Relaxed structures from a DFT study of atomic C adsorbed on Ru(0001) precovered with 5.9 CO per nm²

They can include metastable forms and reference structures, such as a clean host or a free molecule. Learned potentials proposed many of the starting structures, and made any amorphous part.

A slab (C7O6Ru64), relaxed in rev-vdW-DF2 with the first 32 atoms held:
77
Lattice="10.8425 0 0 -5.4212 9.3898 0 0 0 22.5" pbc="T T F"
Ru 0 1.565 6
Ru 2.711 1.565 6
Ru 5.421 1.565 6
Ru 8.132 1.565 6
Ru -1.355 3.912 6
Ru 1.355 3.912 6
Ru 4.066 3.912 6
Ru 6.777 3.912 6
Ru -2.711 6.26 6
Ru 0 6.26 6
Ru 2.711 6.26 6
Ru 5.421 6.26 6
Ru -4.066 8.607 6
Ru -1.355 8.607 6
Ru 1.355 8.607 6
Ru 4.066 8.607 6
Ru 1.355 0.783 8.138
Ru 4.066 0.783 8.138
Ru 6.777 0.783 8.138
Ru 9.487 0.783 8.138
Ru 0 3.13 8.138
Ru 2.711 3.13 8.138
Ru 5.421 3.13 8.138
Ru 8.132 3.13 8.138
Ru -1.355 5.477 8.138
Ru 1.355 5.477 8.138
Ru 4.066 5.477 8.138
Ru 6.777 5.477 8.138
Ru -2.711 7.825 8.138
Ru 0 7.825 8.138
Ru 2.711 7.825 8.138
Ru 5.421 7.825 8.138
Ru 1.361 3.907 10.248
Ru 2.73 1.548 10.262
Ru 0.005 1.571 10.286
Ru 5.412 1.584 10.253
Ru 8.149 1.555 10.255
Ru -1.335 3.911 10.266
Ru 4.076 3.894 10.253
Ru 6.768 3.901 10.26
Ru -2.703 6.239 10.258
Ru -0.004 6.266 10.268
Ru 2.72 6.258 10.258
Ru 5.44 6.259 10.269
Ru -4.077 8.613 10.263
Ru -1.328 8.608 10.257
Ru 1.366 8.588 10.271
Ru 4.066 8.601 10.276
Ru 1.386 0.792 12.312
Ru 4.072 0.771 12.314
Ru 0.006 3.11 12.331
Ru 5.433 3.122 12.319
Ru -1.353 5.484 12.313
Ru 6.788 5.474 12.32
Ru 0.003 7.817 12.325
Ru 6.732 0.788 12.413
Ru 9.499 0.874 12.394
Ru 2.716 3.072 12.435
Ru 4.104 5.437 12.402
Ru 1.326 5.486 12.437
Ru 2.655 7.781 12.394
Ru 5.508 7.782 12.387
Ru 8.15 3.151 12.455
Ru -2.698 7.826 12.45
C 4.095 8.62 13.373
C 6.502 0.659 14.297
C 2.694 2.721 14.298
C 8.222 3.373 14.335
C 4.372 5.417 14.286
C 1.082 5.581 14.315
C -2.638 7.845 14.343
O 6.377 0.585 15.444
O 2.68 2.525 15.438
O 4.52 5.402 15.432
O 8.268 3.505 15.483
O 0.948 5.63 15.463
O -2.603 7.857 15.499

A slab (C7O6Ru64), relaxed in rev-vdW-DF2 with the first 32 atoms held:
77
Lattice="10.8425 0 0 -5.4212 9.3898 0 0 0 22.5" pbc="T T F"
Ru 0 1.565 6
Ru 2.711 1.565 6
Ru 5.421 1.565 6
Ru 8.132 1.565 6
Ru -1.355 3.912 6
Ru 1.355 3.912 6
Ru 4.066 3.912 6
Ru 6.777 3.912 6
Ru -2.711 6.26 6
Ru 0 6.26 6
Ru 2.711 6.26 6
Ru 5.421 6.26 6
Ru -4.066 8.607 6
Ru -1.355 8.607 6
Ru 1.355 8.607 6
Ru 4.066 8.607 6
Ru 1.355 0.783 8.138
Ru 4.066 0.783 8.138
Ru 6.777 0.783 8.138
Ru 9.487 0.783 8.138
Ru 0 3.13 8.138
Ru 2.711 3.13 8.138
Ru 5.421 3.13 8.138
Ru 8.132 3.13 8.138
Ru -1.355 5.477 8.138
Ru 1.355 5.477 8.138
Ru 4.066 5.477 8.138
Ru 6.777 5.477 8.138
Ru -2.711 7.825 8.138
Ru 0 7.825 8.138
Ru 2.711 7.825 8.138
Ru 5.421 7.825 8.138
Ru 2.737 1.571 10.248
Ru -0.01 1.574 10.256
Ru 5.424 1.554 10.255
Ru 8.129 1.551 10.27
Ru -1.343 3.919 10.266
Ru 1.357 3.892 10.262
Ru 4.066 3.911 10.256
Ru 6.781 3.908 10.257
Ru -2.694 6.256 10.264
Ru -0.005 6.253 10.259
Ru 2.714 6.269 10.267
Ru 5.408 6.253 10.271
Ru -4.057 8.59 10.258
Ru -1.364 8.609 10.264
Ru 1.373 8.594 10.264
Ru 4.076 8.606 10.28
Ru 4.058 0.778 12.307
Ru 6.732 0.794 12.306
Ru 0.001 3.122 12.322
Ru 2.71 3.123 12.306
Ru 4.056 5.426 12.309
Ru -1.361 5.471 12.325
Ru -2.717 7.83 12.319
Ru 1.395 0.807 12.425
Ru 9.492 0.851 12.378
Ru 5.391 3.108 12.446
Ru 8.156 3.112 12.442
Ru 1.357 5.438 12.448
Ru 6.774 5.501 12.442
Ru -0.028 7.843 12.449
Ru 2.617 7.769 12.388
Ru 5.484 7.791 12.377
C 4.032 8.584 13.364
C 1.516 0.876 14.318
C 5.136 2.952 14.316
C 8.392 3.003 14.321
C 1.403 5.237 14.331
C 6.757 5.761 14.321
C -0.239 8.045 14.322
O 1.584 0.914 15.471
O 4.994 2.859 15.461
O 8.524 2.946 15.469
O 1.428 5.126 15.482
O 6.75 5.904 15.469
O -0.356 8.162 15.467

A slab (C7O6Ru64), relaxed in rev-vdW-DF2 with the first 32 atoms held:
77
Lattice="10.8425 0 0 -5.4212 9.3898 0 0 0 22.5" pbc="T T F"
Ru 0 1.565 6
Ru 2.711 1.565 6
Ru 5.421 1.565 6
Ru 8.132 1.565 6
Ru -1.355 3.912 6
Ru 1.355 3.912 6
Ru 4.066 3.912 6
Ru 6.777 3.912 6
Ru -2.711 6.26 6
Ru 0 6.26 6
Ru 2.711 6.26 6
Ru 5.421 6.26 6
Ru -4.066 8.607 6
Ru -1.355 8.607 6
Ru 1.355 8.607 6
Ru 4.066 8.607 6
Ru 1.355 0.783 8.138
Ru 4.066 0.783 8.138
Ru 6.777 0.783 8.138
Ru 9.487 0.783 8.138
Ru 0 3.13 8.138
Ru 2.711 3.13 8.138
Ru 5.421 3.13 8.138
Ru 8.132 3.13 8.138
Ru -1.355 5.477 8.138
Ru 1.355 5.477 8.138
Ru 4.066 5.477 8.138
Ru 6.777 5.477 8.138
Ru -2.711 7.825 8.138
Ru 0 7.825 8.138
Ru 2.711 7.825 8.138
Ru 5.421 7.825 8.138
Ru -2.684 6.257 10.249
Ru 0.016 1.554 10.266
Ru 2.724 1.556 10.256
Ru 5.402 1.569 10.254
Ru 8.154 1.575 10.263
Ru -1.36 3.92 10.273
Ru 1.365 3.923 10.251
Ru 4.09 3.909 10.255
Ru 6.789 3.894 10.259
Ru 0.003 6.246 10.269
Ru 2.713 6.253 10.284
Ru 5.42 6.273 10.255
Ru -4.068 8.607 10.271
Ru -1.336 8.619 10.253
Ru 1.369 8.603 10.258
Ru 4.071 8.607 10.285
Ru 1.406 0.819 12.308
Ru 4.074 0.8 12.318
Ru 5.425 3.129 12.308
Ru 8.143 3.137 12.324
Ru 4.07 5.443 12.31
Ru -1.349 5.472 12.327
Ru 1.381 5.486 12.329
Ru 6.757 0.83 12.415
Ru 9.498 0.866 12.383
Ru -0.011 3.148 12.446
Ru 2.75 3.134 12.44
Ru 6.777 5.45 12.443
Ru 0.026 7.801 12.443
Ru 2.662 7.781 12.388
Ru 5.501 7.777 12.382
Ru -2.707 7.863 12.433
C 4.105 8.6 13.374
C 6.718 1.127 14.293
C 2.978 3.13 14.32
C -0.222 3.232 14.327
C 6.719 5.177 14.317
C 0.183 7.535 14.315
C -2.869 8.139 14.304
O 6.703 1.293 15.437
O -2.969 8.307 15.444
O 3.112 3.124 15.47
O -0.347 3.284 15.476
O 6.682 5.021 15.463
O 0.269 7.377 15.457

A slab (C7O6Ru64), relaxed in rev-vdW-DF2 with the first 32 atoms held:
77
Lattice="10.8425 0 0 -5.4212 9.3898 0 0 0 22.5" pbc="T T F"
Ru 0 1.565 6
Ru 2.711 1.565 6
Ru 5.421 1.565 6
Ru 8.132 1.565 6
Ru -1.355 3.912 6
Ru 1.355 3.912 6
Ru 4.066 3.912 6
Ru 6.777 3.912 6
Ru -2.711 6.26 6
Ru 0 6.26 6
Ru 2.711 6.26 6
Ru 5.421 6.26 6
Ru -4.066 8.607 6
Ru -1.355 8.607 6
Ru 1.355 8.607 6
Ru 4.066 8.607 6
Ru 1.355 0.783 8.138
Ru 4.066 0.783 8.138
Ru 6.777 0.783 8.138
Ru 9.487 0.783 8.138
Ru 0 3.13 8.138
Ru 2.711 3.13 8.138
Ru 5.421 3.13 8.138
Ru 8.132 3.13 8.138
Ru -1.355 5.477 8.138
Ru 1.355 5.477 8.138
Ru 4.066 5.477 8.138
Ru 6.777 5.477 8.138
Ru -2.711 7.825 8.138
Ru 0 7.825 8.138
Ru 2.711 7.825 8.138
Ru 5.421 7.825 8.138
Ru 6.777 3.893 10.246
Ru -0.006 1.566 10.263
Ru 2.731 1.565 10.262
Ru 5.412 1.57 10.256
Ru 8.14 1.551 10.264
Ru -1.345 3.916 10.267
Ru 1.358 3.89 10.256
Ru 4.075 3.904 10.276
Ru -2.691 6.252 10.255
Ru 0 6.254 10.262
Ru 2.718 6.267 10.267
Ru 5.41 6.257 10.27
Ru -4.057 8.588 10.259
Ru -1.355 8.611 10.255
Ru 1.373 8.584 10.255
Ru 4.07 8.603 10.286
Ru 4.062 0.801 12.313
Ru 0.003 3.113 12.322
Ru 2.746 3.114 12.315
Ru 5.391 3.121 12.324
Ru 4.063 5.407 12.309
Ru -1.362 5.463 12.319
Ru -2.722 7.819 12.317
Ru 1.399 0.8 12.422
Ru 6.734 0.79 12.397
Ru 9.496 0.839 12.387
Ru 8.17 3.13 12.438
Ru 1.362 5.429 12.449
Ru 6.76 5.477 12.442
Ru -0.038 7.804 12.438
Ru 2.626 7.766 12.4
Ru 5.495 7.783 12.378
C 4.057 8.564 13.373
C 1.513 0.873 14.316
C 6.604 0.873 14.294
C 8.587 3.23 14.287
C 1.471 5.182 14.326
C 6.585 5.651 14.323
C -0.511 7.657 14.27
O 6.532 0.916 15.445
O 8.831 3.299 15.417
O -0.777 7.555 15.393
O 1.577 0.913 15.469
O 1.528 5.043 15.473
O 6.488 5.75 15.471
